Relaxed structures from a DFT study of the reaction O-Mo(NtBu)2(NMe2)* → O-MoH(NtBu)2* + MeN=CH2 (β-hydride elimination; following O-H* + Mo(NtBu)2(NMe2)2 → O-Mo(NtBu)2(NMe2)* + HNMe2; the grafted Mo is bonded to one O of the surface) on α-cristobalite SiO2(101) with 4.9 single silanols per nm²

They can include metastable forms and reference structures, such as a clean host or a free molecule. Learned potentials proposed many of the starting structures, and made any amorphous part.

A slab (C8H34MoN2O64Si32), relaxed in r2SCAN+rVV10 with the first 40 atoms held:
141
Lattice="12.8567 0 0 -2.0524 12.6918 0 0 0 25" pbc="T T F"
H 7.08 2.814 6
H 3.353 5.987 6
H -0.375 9.16 6
H 8.755 12.333 6
H 1.73 0.184 6.474
H 10.859 3.357 6.474
H 7.132 6.53 6.474
H 3.405 9.703 6.474
O 5.86 1.102 7.332
O 2.133 4.275 7.332
O 11.262 7.448 7.332
O 7.535 10.621 7.332
Si 6.589 2.542 7.355
Si 2.862 5.715 7.355
Si -0.866 8.888 7.355
Si 8.264 12.061 7.355
Si 2.254 0.295 7.843
O 9.267 0.518 7.774
Si 11.383 3.467 7.843
O 5.539 3.691 7.774
Si 7.656 6.64 7.843
O 1.812 6.864 7.774
Si 3.929 9.813 7.843
O 10.941 10.037 7.774
O 0 2.816 7.898
O 9.129 5.989 7.898
O 5.402 9.162 7.898
O 1.675 12.335 7.898
Si 5.232 0.017 8.345
O 2.383 1.84 8.29
Si 1.505 3.19 8.345
O 11.512 5.013 8.29
Si 10.634 6.363 8.345
O 7.785 8.186 8.29
Si 6.907 9.536 8.345
O 4.058 11.358 8.29
O 7.806 2.577 8.414
O 4.078 5.75 8.414
O 0.351 8.923 8.414
O 9.481 12.096 8.414
Si 9.106 1.719 8.854
O 10.407 2.676 8.864
Si 5.379 4.893 8.851
O 6.68 5.85 8.863
Si 1.651 8.064 8.852
O 2.952 9.021 8.863
Si 10.778 11.237 8.852
O -0.775 12.192 8.864
O 5.225 0.66 9.827
O 1.523 3.829 9.824
O 10.652 7.001 9.826
O 6.936 10.186 9.818
O 1.467 7.476 10.347
O 10.568 10.66 10.346
O 8.925 1.149 10.357
O 5.201 4.326 10.353
O 0.064 2.169 11.246
O 9.195 5.342 11.25
O 5.449 8.536 11.213
Si 6.249 9.945 11.25
Si 4.564 0.442 11.283
Si 0.847 3.588 11.264
Si 9.979 6.76 11.266
O 1.717 11.723 11.271
O 3.576 1.666 11.643
O -0.173 4.801 11.586
O 8.958 7.968 11.594
O 5.232 11.154 11.575
Si 9.393 1.356 11.896
Si 5.663 4.56 11.887
Si 1.927 7.706 11.883
Si 11.055 10.861 11.879
O -0.336 10.233 12.095
O 10.865 0.757 12.159
O 7.126 3.942 12.167
O 5.793 6.131 12.243
O 3.402 7.106 12.154
O 2.042 9.274 12.233
O 9.493 2.921 12.279
O -1.677 12.426 12.255
O 5.754 0.458 12.383
Si 12.419 1.122 12.386
O 1.995 3.62 12.399
Si 8.676 4.307 12.393
O 11.137 6.783 12.396
Si 4.948 7.499 12.359
O 7.401 9.954 12.385
Si 1.202 10.648 12.378
Si -0.394 5.919 12.739
Si 8.725 9.092 12.738
Si 5.007 12.27 12.727
O 8.34 0.561 12.836
Si 3.333 2.794 12.79
O 4.594 3.813 12.837
O 0.875 6.918 12.83
O 9.997 10.084 12.831
O -0.191 1.795 13.849
O 5.196 8.202 13.816
O 1.441 11.278 13.834
O 8.917 4.992 13.855
H 6.113 8.169 14.129
O 4.688 11.521 14.145
H 0.712 1.74 14.193
O 3.003 2.154 14.232
H 9.829 4.959 14.176
O -0.739 5.192 14.156
O 8.36 8.366 14.153
H 4.936 10.59 14.212
H -0.337 4.332 14.322
H 8.738 7.494 14.313
H 3.681 1.642 14.743
H 5.872 2.943 14.815
H 7.169 1.742 14.94
C 6.519 2.408 15.51
Mo 2.236 11.73 15.533
N 4.829 0.699 15.813
H 3.477 8.071 15.811
H 7.15 3.137 16.024
H 5.478 9.554 16.241
C 5.695 1.617 16.533
H 0.833 11.825 16.473
H 4.12 3.112 16.649
N 3.017 10.604 16.583
C 3.16 8.203 16.846
H 7.26 0.18 16.906
H 2.073 8.13 16.893
C 4.784 2.567 17.321
C 5.148 9.684 17.272
H 3.59 7.399 17.447
C 3.625 9.565 17.374
C 6.622 0.857 17.477
H 5.487 10.656 17.629
H 5.395 3.288 17.868
H 5.617 8.905 17.877
H 7.257 1.556 18.026
H 4.177 2.007 18.033
H 6.043 0.268 18.19
C 3.173 9.762 18.825
H 2.085 9.72 18.891
H 3.507 10.729 19.203
H 3.595 8.975 19.453

A slab (C8H34MoN2O64Si32), relaxed in r2SCAN+rVV10 with the first 40 atoms held:
141
Lattice="12.8567 0 0 -2.0524 12.6918 0 0 0 25" pbc="T T F"
H 7.08 2.814 6
H 3.353 5.987 6
H -0.375 9.16 6
H 8.755 12.333 6
H 1.73 0.184 6.474
H 10.859 3.357 6.474
H 7.132 6.53 6.474
H 3.405 9.703 6.474
O 5.86 1.102 7.332
O 2.133 4.275 7.332
O 11.262 7.448 7.332
O 7.535 10.621 7.332
Si 6.589 2.542 7.355
Si 2.862 5.715 7.355
Si -0.866 8.888 7.355
Si 8.264 12.061 7.355
Si 2.254 0.295 7.843
O 9.267 0.518 7.774
Si 11.383 3.467 7.843
O 5.539 3.691 7.774
Si 7.656 6.64 7.843
O 1.812 6.864 7.774
Si 3.929 9.813 7.843
O 10.941 10.037 7.774
O 0 2.816 7.898
O 9.129 5.989 7.898
O 5.402 9.162 7.898
O 1.675 12.335 7.898
Si 5.232 0.017 8.345
O 2.383 1.84 8.29
Si 1.505 3.19 8.345
O 11.512 5.013 8.29
Si 10.634 6.363 8.345
O 7.785 8.186 8.29
Si 6.907 9.536 8.345
O 4.058 11.358 8.29
O 7.806 2.577 8.414
O 4.078 5.75 8.414
O 0.351 8.923 8.414
O 9.481 12.096 8.414
Si 9.106 1.719 8.854
O 10.407 2.676 8.864
Si 5.379 4.893 8.851
O 6.68 5.849 8.863
Si 1.651 8.064 8.852
O 2.952 9.021 8.863
Si 10.778 11.237 8.852
O -0.775 12.192 8.864
O 5.226 0.66 9.827
O 1.523 3.829 9.824
O 10.653 7.001 9.826
O 6.936 10.186 9.818
O 1.467 7.477 10.347
O 10.566 10.66 10.345
O 8.925 1.148 10.357
O 5.2 4.325 10.353
O 0.067 2.167 11.246
O 9.197 5.34 11.249
O 5.452 8.534 11.214
Si 4.566 0.44 11.284
Si 0.849 3.587 11.265
Si 9.98 6.759 11.266
Si 6.25 9.943 11.25
O 1.72 11.721 11.272
O 3.577 1.663 11.644
O -0.173 4.798 11.588
O 8.959 7.965 11.595
O 5.233 11.152 11.577
Si 9.395 1.354 11.895
Si 5.664 4.558 11.886
Si 1.928 7.705 11.884
Si 11.055 10.859 11.877
O -0.335 10.23 12.09
O 10.867 0.755 12.156
O 7.127 3.939 12.163
O 5.794 6.128 12.245
O 3.403 7.104 12.154
O 2.043 9.273 12.237
O 9.495 2.92 12.279
O -1.675 12.424 12.255
O 5.755 0.456 12.384
Si 12.42 1.119 12.385
O 1.998 3.619 12.398
Si 8.678 4.305 12.391
O 11.138 6.782 12.397
Si 4.949 7.497 12.36
O 7.403 9.953 12.385
Si 1.201 10.646 12.377
Si -0.393 5.918 12.739
Si 8.726 9.091 12.738
Si 5.009 12.268 12.729
O 8.342 0.559 12.835
Si 3.335 2.792 12.79
O 4.598 3.809 12.839
O 0.876 6.916 12.829
O 9.999 10.082 12.831
O -0.191 1.792 13.849
O 5.197 8.199 13.817
O 1.434 11.278 13.834
O 8.916 4.99 13.854
H 6.113 8.167 14.13
O 4.692 11.52 14.148
H 0.712 1.737 14.193
O 3.002 2.154 14.233
H 9.828 4.956 14.177
O -0.738 5.193 14.158
O 8.361 8.365 14.154
H 4.937 10.588 14.214
H -0.335 4.334 14.326
H 8.74 7.493 14.313
H 3.68 1.642 14.745
H 5.893 2.918 14.805
H 7.182 1.711 14.957
C 6.53 2.387 15.513
Mo 2.219 11.729 15.536
N 4.823 0.695 15.818
H 3.455 8.072 15.796
H 7.158 3.119 16.026
H 5.453 9.55 16.255
C 5.691 1.61 16.535
H 0.818 11.834 16.477
H 4.131 3.122 16.63
N 2.993 10.599 16.586
C 3.128 8.196 16.829
H 7.239 0.161 16.931
H 2.04 8.125 16.866
C 4.784 2.574 17.311
C 5.116 9.669 17.286
H 3.551 7.385 17.427
C 3.591 9.552 17.374
C 6.605 0.849 17.492
H 5.454 10.636 17.656
H 5.397 3.292 17.859
H 5.577 8.883 17.886
H 7.244 1.546 18.039
H 4.165 2.024 18.021
H 6.015 0.273 18.206
C 3.129 9.738 18.823
H 2.041 9.698 18.88
H 3.462 10.7 19.211
H 3.543 8.944 19.446

A slab (C8H34MoN2O64Si32), relaxed in r2SCAN+rVV10 with the first 40 atoms held:
141
Lattice="12.8567 0 0 -2.0524 12.6918 0 0 0 25" pbc="T T F"
H 7.08 2.814 6
H 3.353 5.987 6
H -0.375 9.16 6
H 8.755 12.333 6
H 1.73 0.184 6.474
H 10.859 3.357 6.474
H 7.132 6.53 6.474
H 3.405 9.703 6.474
O 5.86 1.102 7.332
O 2.133 4.275 7.332
O 11.262 7.448 7.332
O 7.535 10.621 7.332
Si 6.589 2.542 7.355
Si 2.862 5.715 7.355
Si -0.866 8.888 7.355
Si 8.264 12.061 7.355
Si 2.254 0.295 7.843
O 9.267 0.518 7.774
Si 11.383 3.467 7.843
O 5.539 3.691 7.774
Si 7.656 6.64 7.843
O 1.812 6.864 7.774
Si 3.929 9.813 7.843
O 10.941 10.037 7.774
O 0 2.816 7.898
O 9.129 5.989 7.898
O 5.402 9.162 7.898
O 1.675 12.335 7.898
Si 5.232 0.017 8.345
O 2.383 1.84 8.29
Si 1.505 3.19 8.345
O 11.512 5.013 8.29
Si 10.634 6.363 8.345
O 7.785 8.186 8.29
Si 6.907 9.536 8.345
O 4.058 11.358 8.29
O 7.806 2.577 8.414
O 4.078 5.75 8.414
O 0.351 8.923 8.414
O 9.481 12.096 8.414
Si 9.107 1.719 8.853
O 10.407 2.677 8.864
Si 5.378 4.892 8.852
O 6.68 5.849 8.863
Si 1.651 8.064 8.852
O 2.952 9.021 8.863
Si 10.78 11.237 8.854
O -0.775 12.194 8.863
O 5.224 0.662 9.824
O 1.52 3.84 9.818
O 10.65 7.004 9.825
O 6.928 10.185 9.82
O 1.466 7.476 10.346
O 8.929 1.148 10.356
O 5.198 4.322 10.354
O 10.586 10.661 10.35
O 0.061 2.188 11.245
O 5.44 8.548 11.231
Si 4.557 0.458 11.278
Si 0.842 3.608 11.257
O 9.179 5.362 11.253
Si 9.972 6.776 11.264
Si 6.241 9.955 11.255
O 1.715 11.737 11.287
O 3.567 1.685 11.618
O -0.181 4.819 11.576
O 8.958 7.991 11.589
O 5.229 11.17 11.58
Si 9.398 1.368 11.893
Si 5.658 4.558 11.889
Si 1.923 7.712 11.883
Si 11.063 10.876 11.885
O -0.329 10.255 12.135
O 10.868 0.772 12.167
O 7.123 3.944 12.17
O 5.785 6.13 12.236
O 3.395 7.106 12.16
O 2.043 9.28 12.225
O -1.674 12.445 12.246
O 9.496 2.936 12.262
O 5.752 0.491 12.374
Si 12.423 1.139 12.386
O 1.996 3.649 12.385
Si 8.673 4.317 12.391
O 11.127 6.796 12.398
Si 4.941 7.498 12.368
O 7.396 9.97 12.389
Si 1.216 10.659 12.401
Si -0.403 5.932 12.735
Si 8.724 9.112 12.737
Si 5.001 12.299 12.718
O 8.342 0.576 12.833
Si 3.322 2.803 12.775
O 4.597 3.804 12.847
O 0.866 6.931 12.83
O 9.994 10.106 12.832
O -0.178 1.81 13.848
O 5.194 8.179 13.833
O 8.918 4.99 13.858
O 1.497 11.275 13.855
O -0.748 5.197 14.149
H 6.114 8.149 14.133
O 4.656 11.565 14.142
H 0.731 1.762 14.179
O 2.962 2.142 14.2
H 9.833 4.961 14.171
O 8.361 8.383 14.151
H -0.342 4.338 14.313
H 8.762 7.524 14.323
H 4.965 10.658 14.26
H 6.297 2.609 14.598
H 3.644 1.648 14.723
H 7.416 1.406 15.268
C 6.742 2.226 15.518
Mo 2.332 11.781 15.529
N 4.831 0.781 15.796
H 7.327 3.027 15.975
H 4.354 3.433 16.021
H 3.428 8.11 16.121
H 5.505 9.474 16.075
H 0.915 11.822 16.447
C 5.657 1.752 16.493
N 3.159 10.726 16.617
C 4.763 2.932 16.898
C 5.342 9.812 17.099
C 3.281 8.377 17.169
H 5.746 10.818 17.21
H 6.905 0.272 17.449
H 2.214 8.352 17.392
C 3.85 9.773 17.446
H 3.936 2.587 17.52
H 5.352 3.654 17.467
C 6.292 1.128 17.732
H 3.785 7.634 17.792
H 5.89 9.14 17.763
H 6.924 1.858 18.243
H 5.52 0.785 18.423
C 3.634 10.164 18.911
H 2.568 10.202 19.138
H 4.068 11.143 19.115
H 4.106 9.427 19.564

A slab (C8H34MoN2O64Si32), relaxed in r2SCAN+rVV10 with the first 40 atoms held:
141
Lattice="12.8567 0 0 -2.0524 12.6918 0 0 0 25" pbc="T T F"
H 7.08 2.814 6
H 3.353 5.987 6
H -0.375 9.16 6
H 8.755 12.333 6
H 1.73 0.184 6.474
H 10.859 3.357 6.474
H 7.132 6.53 6.474
H 3.405 9.703 6.474
O 5.86 1.102 7.332
O 2.133 4.275 7.332
O 11.262 7.448 7.332
O 7.535 10.621 7.332
Si 6.589 2.542 7.355
Si 2.862 5.715 7.355
Si -0.866 8.888 7.355
Si 8.264 12.061 7.355
Si 2.254 0.294 7.843
O 9.266 0.518 7.774
Si 11.383 3.467 7.843
O 5.539 3.691 7.774
Si 7.656 6.64 7.843
O 1.812 6.864 7.774
Si 3.929 9.813 7.843
O 10.942 10.037 7.774
O 0 2.816 7.898
O 9.129 5.989 7.898
O 5.402 9.162 7.898
O 1.675 12.335 7.898
Si 5.232 0.017 8.345
O 2.383 1.84 8.29
Si 1.505 3.19 8.345
O 11.512 5.013 8.29
Si 10.634 6.363 8.345
O 7.785 8.186 8.29
Si 6.907 9.536 8.345
O 4.058 11.358 8.29
O 7.806 2.577 8.414
O 4.078 5.75 8.414
O 0.351 8.923 8.414
O 9.48 12.096 8.414
Si 9.107 1.719 8.854
O 10.407 2.676 8.864
Si 5.378 4.893 8.852
O 6.679 5.849 8.863
Si 1.651 8.064 8.853
O 2.952 9.021 8.863
Si 10.78 11.238 8.854
O -0.775 12.194 8.864
O 5.224 0.663 9.824
O 1.521 3.839 9.819
O 10.65 7.005 9.824
O 6.928 10.186 9.82
O 1.467 7.475 10.346
O 8.929 1.147 10.356
O 5.198 4.319 10.352
O 10.584 10.662 10.35
O 0.059 2.188 11.245
O 5.436 8.553 11.232
Si 4.557 0.458 11.278
Si 0.842 3.607 11.258
O 9.177 5.365 11.253
Si 9.971 6.777 11.264
Si 6.241 9.958 11.255
O 1.714 11.738 11.286
O 3.567 1.686 11.619
O -0.179 4.82 11.576
O 8.959 7.993 11.588
O 5.232 11.176 11.581
Si 9.397 1.37 11.893
Si 5.658 4.559 11.887
Si 1.924 7.713 11.883
Si 11.062 10.877 11.885
O -0.331 10.255 12.132
O 10.867 0.772 12.169
O 7.122 3.945 12.171
O 5.786 6.132 12.228
O 3.395 7.107 12.162
O 2.042 9.281 12.223
O -1.674 12.445 12.247
O 9.497 2.939 12.259
O 5.75 0.492 12.375
Si 12.421 1.139 12.387
O 1.994 3.646 12.389
Si 8.673 4.318 12.391
O 11.127 6.795 12.398
Si 4.941 7.499 12.367
O 7.396 9.971 12.389
Si 1.214 10.659 12.398
Si -0.402 5.932 12.735
Si 8.723 9.113 12.737
Si 5.001 12.303 12.72
O 8.34 0.583 12.835
Si 3.322 2.804 12.776
O 4.595 3.809 12.844
O 0.865 6.932 12.829
O 9.993 10.107 12.833
O -0.179 1.81 13.849
O 5.199 8.174 13.833
O 8.918 4.989 13.858
O 1.494 11.274 13.853
O -0.748 5.196 14.148
H 6.121 8.145 14.13
O 4.654 11.571 14.143
H 0.73 1.761 14.18
O 2.97 2.143 14.204
H 9.834 4.961 14.17
O 8.359 8.383 14.15
H -0.343 4.337 14.312
H 8.761 7.525 14.324
H 4.984 10.674 14.277
H 6.168 2.705 14.649
H 3.647 1.64 14.725
H 7.351 1.509 15.209
C 6.662 2.291 15.529
Mo 2.332 11.76 15.53
N 4.82 0.76 15.81
H 7.241 3.086 16.004
H 3.446 8.095 16.059
H 5.52 9.474 16.062
H 4.231 3.361 16.17
H 0.914 11.784 16.449
C 5.634 1.731 16.52
N 3.164 10.698 16.609
C 4.707 2.852 17.008
C 3.289 8.337 17.111
C 5.345 9.78 17.094
H 5.745 10.783 17.241
H 2.22 8.304 17.324
H 6.976 0.265 17.366
C 3.849 9.729 17.424
H 5.288 3.583 17.574
C 6.34 1.083 17.708
H 3.929 2.446 17.657
H 3.79 7.583 17.721
H 5.886 9.09 17.744
H 6.961 1.816 18.225
H 5.608 0.681 18.41
C 3.617 10.088 18.894
H 2.549 10.118 19.111
H 4.046 11.064 19.123
H 4.085 9.339 19.536

A slab (C8H34MoN2O64Si32), relaxed in r2SCAN+rVV10 with the first 40 atoms held:
141
Lattice="12.8567 0 0 -2.0524 12.6918 0 0 0 25" pbc="T T F"
H 7.08 2.814 6
H 3.353 5.987 6
H -0.375 9.16 6
H 8.755 12.333 6
H 1.73 0.184 6.474
H 10.859 3.357 6.474
H 7.132 6.53 6.474
H 3.405 9.703 6.474
O 5.86 1.102 7.332
O 2.133 4.275 7.332
O 11.262 7.448 7.332
O 7.535 10.621 7.332
Si 6.589 2.542 7.355
Si 2.862 5.715 7.355
Si -0.866 8.888 7.355
Si 8.264 12.061 7.355
Si 2.254 0.294 7.843
O 9.266 0.518 7.774
Si 11.383 3.467 7.843
O 5.539 3.691 7.774
Si 7.656 6.64 7.843
O 1.812 6.864 7.774
Si 3.929 9.813 7.843
O 10.942 10.037 7.774
O 0 2.816 7.898
O 9.129 5.989 7.898
O 5.402 9.162 7.898
O 1.675 12.335 7.898
Si 5.232 0.017 8.345
O 2.383 1.84 8.29
Si 1.505 3.19 8.345
O 11.512 5.013 8.29
Si 10.634 6.363 8.345
O 7.785 8.186 8.29
Si 6.907 9.536 8.345
O 4.058 11.358 8.29
O 7.806 2.577 8.414
O 4.078 5.75 8.414
O 0.351 8.923 8.414
O 9.48 12.096 8.414
Si 10.777 11.241 8.848
Si 9.103 1.717 8.851
O 10.408 2.672 8.865
Si 5.378 4.892 8.852
O 6.681 5.847 8.865
Si 1.649 8.067 8.853
O 2.956 9.015 8.865
O -0.773 12.191 8.866
O 5.292 0.68 9.81
O 1.541 3.79 9.845
O 10.656 6.99 9.833
O 6.927 10.161 9.833
O 8.9 1.125 10.339
O 10.552 10.684 10.345
O 5.181 4.325 10.352
O 1.433 7.517 10.357
O 1.875 11.576 11.097
Si 4.637 0.338 11.239
O 0.101 2.103 11.267
Si 0.913 3.503 11.301
O 9.297 5.274 11.276
Si 10.04 6.712 11.297
O 5.554 8.45 11.281
Si 6.325 9.876 11.299
O 3.566 1.491 11.604
O -0.082 4.716 11.674
O 9.004 7.889 11.675
O 5.286 11.047 11.695
Si 9.427 1.291 11.861
Si 5.704 4.473 11.878
Si 1.962 7.676 11.879
O -0.264 10.201 11.949
Si -1.747 10.827 11.855
O 10.895 0.642 12.027
O 7.184 3.861 12.044
O 3.435 7.04 12.02
O 9.561 2.847 12.266
O 5.781 6.017 12.343
O 2.086 9.227 12.335
Si 1.265 10.62 12.264
O -1.622 12.373 12.331
O 5.798 0.379 12.363
Si 12.418 1.047 12.375
O 2.081 3.462 12.423
Si 8.72 4.223 12.374
O 11.231 6.733 12.392
Si 4.966 7.408 12.38
O 7.511 9.897 12.392
Si 3.423 2.625 12.749
O 8.397 0.509 12.833
O 4.693 3.62 12.816
Si -0.318 5.869 12.785
Si 8.827 9.047 12.801
O 10.121 10.016 12.836
Si 5.059 12.224 12.782
O 0.95 6.873 12.853
O 1.431 11.492 13.604
O 12.566 1.756 13.834
O 8.817 4.855 13.864
O 5.172 8.018 13.875
H 4.93 8.936 14.038
O 3.235 1.871 14.188
H 9.694 5.064 14.205
O -0.636 5.188 14.229
O 4.792 11.551 14.243
H -0.352 4.274 14.345
O 8.672 8.435 14.289
H 0.248 1.303 14.498
H 7.877 7.92 14.461
H 3.95 11.794 14.647
H -1.327 8.81 14.845
H 3.917 1.948 14.865
H 1.115 8.348 15.171
Mo 0.777 12.064 15.319
H 1.459 0.383 15.645
C 11.39 8.887 15.923
H 10.575 9.586 16.11
N 0.164 10.643 16.059
N 4.113 0.056 16.311
H 11.101 7.905 16.303
C 0.967 8.385 16.251
H 6.695 0.738 16.517
H 0.712 7.381 16.593
C -0.174 9.349 16.6
H 1.901 8.692 16.723
H 4.052 10.985 16.846
H 5.673 2.003 17.224
C 6.064 0.994 17.369
C 2.864 12.68 17.517
C 3.422 11.267 17.692
H 2.606 10.549 17.776
C -0.36 9.459 18.114
H 6.684 0.994 18.268
H -1.152 10.171 18.349
H -0.635 8.485 18.523
H 3.61 1.356 18.576
H 0.56 9.789 18.598
H 4.028 11.214 18.598
C 4.031 0.358 18.711
H 1.155 12.34 18.803
H 4.614 0.346 19.634
